Relaxed crystal structures

BiNi2Te3 (P-3m1), relaxed in r2SCAN+rVV10:
{"group": "P-3m1", "cell": {"a": 7.72, "c": 5.376}, "sites": [["Bi", "2d", "1/3", "2/3", 0.28], ["Ni", "1a", 0, 0, 0], ["Ni", "3e", 0.5, 0, 0], ["Te", "6i", 0.1714, 0.8286, 0.7654]]}

PbPt2Te3 (P-3m1), relaxed in r2SCAN+rVV10:
{"group": "P-3m1", "cell": {"a": 8.012, "c": 5.58}, "sites": [["Pb", "2d", "1/3", "2/3", 0.304], ["Pt", "1a", 0, 0, 0], ["Pt", "3e", 0.5, 0, 0], ["Te", "6i", 0.1709, 0.8291, 0.757]]}

Rh2IrTe3 (P63/mmc), relaxed in r2SCAN+rVV10:
{"group": "P6_3/mmc", "cell": {"a": 4.031, "c": 16.967}, "sites": [["Ir", "2a", 0, 0, 0], ["Rh", "4e", 0, 0, 0.1668], ["Te", "2d", "1/3", "2/3", 0.75], ["Te", "4f", "1/3", "2/3", 0.0819]]}

PdPt2Te3 (P63/mmc), relaxed in r2SCAN+rVV10:
{"group": "P6_3/mmc", "cell": {"a": 4.198, "c": 17}, "sites": [["Pd", "2a", 0, 0, 0], ["Pt", "4e", 0, 0, 0.1661], ["Te", "2d", "1/3", "2/3", 0.75], ["Te", "4f", "1/3", "2/3", 0.0865]]}

BiIr2Te3 (P-3m1), relaxed in r2SCAN+rVV10:
{"group": "P-3m1", "cell": {"a": 7.863, "c": 5.587}, "sites": [["Bi", "2d", "1/3", "2/3", 0.2777], ["Ir", "1a", 0, 0, 0], ["Ir", "3e", 0.5, 0, 0], ["Te", "6i", 0.1678, 0.8322, 0.755]]}

Y2BiTe3 (P-4m2), relaxed in r2SCAN+rVV10:
{"group": "P-4m2", "cell": {"a": 4.39, "c": 9.127}, "sites": [["Bi", "1a", 0, 0, 0], ["Te", "1b", 0.5, 0.5, 0], ["Y", "2g", 0, 0.5, 0.2791], ["Te", "2g", 0, 0.5, 0.6265]]}

BiTh2Te3 (P-4m2), relaxed in r2SCAN+rVV10:
{"group": "P-4m2", "cell": {"a": 4.549, "c": 8.991}, "sites": [["Bi", "1a", 0, 0, 0], ["Te", "1b", 0.5, 0.5, 0], ["Th", "2g", 0, 0.5, 0.2682], ["Te", "2g", 0, 0.5, 0.6334]]}

La2PoTe3 (P-4m2), relaxed in r2SCAN+rVV10:
{"group": "P-4m2", "cell": {"a": 4.596, "c": 9.272}, "sites": [["Po", "1a", 0, 0, 0], ["Te", "1b", 0.5, 0.5, 0], ["La", "2g", 0, 0.5, 0.2781], ["Te", "2g", 0, 0.5, 0.6339]]}
